Relaxed surfaces of SmPdAs (P63mc)

Miller indices refer to the conventional cell with roughly a = 4.3 Å, c = 7.7 Å. A slab's termination, or an adsorbate's site, needn't be the most stable one. Unless it was free, the lattice is the bulk crystal's, which may come from another functional.

A (10-12) slab (6 As, 6 Pd and 6 Sm atoms), relaxed in RPBE with the first 6 atoms held:
18
Lattice="4.3928 0 0 0 10.88 0 0 0 21.966" pbc="T T F"
Pd 0 8.644 10.449
As 2.196 3.368 10.61
Sm 2.196 0.121 10.981
Sm 0 5.561 10.981
Pd 0 2.317 11.356
As 2.196 7.922 11.517
Pd 2.196 0.301 7.856
As 0 6.056 7.968
Sm 2.196 8.025 8.364
Sm 0 2.719 8.489
Pd 2.196 4.889 8.596
As 0 10.532 8.669
Pd 2.196 6.262 13.379
As 0 0.828 13.508
Sm 0 8.474 13.518
Sm 2.196 3.156 13.624
Pd 2.196 10.754 13.931
As 0 5.169 14.048

A (10-12) slab (6 As, 6 Pd and 6 Sm atoms), relaxed in RPBE with the first 10 atoms held:
18
Lattice="4.3928 0 0 0 10.88 0 0 0 21.966" pbc="T T F"
Pd 2.196 0.301 6.606
As 0 6.056 6.718
Sm 2.196 8.025 7.114
Sm 0 2.719 7.239
Pd 2.196 4.889 7.346
As 0 10.532 7.419
Pd 0 8.644 9.199
As 2.196 3.368 9.36
Sm 2.196 0.121 9.731
Sm 0 5.561 9.731
Pd 0 2.331 10.201
As 2.196 7.865 10.159
Pd 2.196 6.282 12.105
Sm 0 8.465 12.225
As 0 0.813 12.298
Sm 2.196 3.166 12.391
Pd 2.196 10.731 12.677
As 0 5.185 12.791

A (10-12) slab (6 As, 6 Pd and 6 Sm atoms), relaxed in RPBE with the first 10 atoms held:
18
Lattice="4.3928 0 0 0 10.88 0 0 0 21.966" pbc="T T F"
As 0 5.169 6.668
Pd 2.196 10.754 6.785
Sm 2.196 3.156 7.092
As 0 0.828 7.208
Sm 0 8.474 7.198
Pd 2.196 6.262 7.337
As 2.196 7.922 9.199
Pd 0 2.317 9.36
Sm 2.196 0.121 9.735
Sm 0 5.561 9.735
As 2.196 3.324 10.144
Pd 0 8.677 10.284
Pd 2.196 4.895 12.119
As 0 10.537 12.066
Sm 0 2.718 12.247
Sm 2.196 8.028 12.354
As 0 6.061 12.743
Pd 2.196 0.297 12.88

A (10-12) slab with N added as an adsorbate (12 As, 1 N, 12 Pd and 12 Sm atoms), relaxed in RPBE with the first 20 atoms held:
37
Lattice="8.7856 0 0 0 10.88 0 0 0 21.966" pbc="T T F"
As 0 5.169 6.668
As 4.393 5.169 6.668
Pd 2.196 10.754 6.785
Pd 6.589 10.754 6.785
Sm 2.196 3.156 7.092
Sm 6.589 3.156 7.092
As 0 0.828 7.208
As 4.393 0.828 7.208
Sm 0 8.474 7.198
Sm 4.393 8.474 7.198
Pd 2.196 6.262 7.337
Pd 6.589 6.262 7.337
As 2.196 7.922 9.199
As 6.589 7.922 9.199
Pd 0 2.317 9.36
Pd 4.393 2.317 9.36
Sm 2.196 0.121 9.735
Sm 6.589 0.121 9.735
Sm 0 5.561 9.735
Sm 4.393 5.561 9.735
As 2.196 3.326 10.141
As 6.589 3.386 10.075
Pd 0.005 8.649 10.232
Pd 4.388 8.649 10.232
Pd 2.196 4.916 12.1
Pd 6.589 5.005 12.08
As 4.435 10.377 12.081
As 8.743 10.377 12.081
Sm 2.196 8.014 12.364
Sm 6.589 8.045 12.365
Sm 4.61 2.683 12.485
Sm 8.569 2.683 12.485
As 0.018 6.045 12.714
As 4.375 6.045 12.714
Pd 2.196 0.178 12.81
Pd 6.589 0.357 12.851
N 6.589 2.412 13.359

A (10-12) slab with N added as an adsorbate (12 As, 1 N, 12 Pd and 12 Sm atoms), relaxed in RPBE with the first 20 atoms held:
37
Lattice="8.7856 0 0 0 10.88 0 0 0 21.966" pbc="T T F"
Pd 2.196 0.301 6.606
Pd 6.589 0.301 6.606
As 0 6.056 6.718
As 4.393 6.056 6.718
Sm 2.196 8.025 7.114
Sm 6.589 8.025 7.114
Sm 0 2.719 7.239
Sm 4.393 2.719 7.239
Pd 2.196 4.889 7.346
Pd 6.589 4.889 7.346
As 0 10.532 7.419
As 4.393 10.532 7.419
Pd 0 8.644 9.199
Pd 4.393 8.644 9.199
As 2.196 3.368 9.36
As 6.589 3.368 9.36
Sm 2.196 0.121 9.731
Sm 6.589 0.121 9.731
Sm 0 5.561 9.731
Sm 4.393 5.561 9.731
As 2.196 7.728 10.061
Pd 4.399 2.371 10.176
Pd 8.78 2.373 10.178
As 6.589 7.862 10.17
Pd 6.589 6.259 12.111
Pd 2.196 6.353 12.199
As 0.047 0.925 12.271
As 4.345 0.925 12.271
Sm 2.197 3.192 12.379
Sm 6.588 3.182 12.39
Sm 0.084 8.525 12.426
Sm 4.309 8.525 12.426
Pd 6.589 0.016 12.685
As 4.393 5.205 12.75
Pd 2.197 10.707 12.685
As 0 5.203 12.75
N 2.196 8.598 13.099
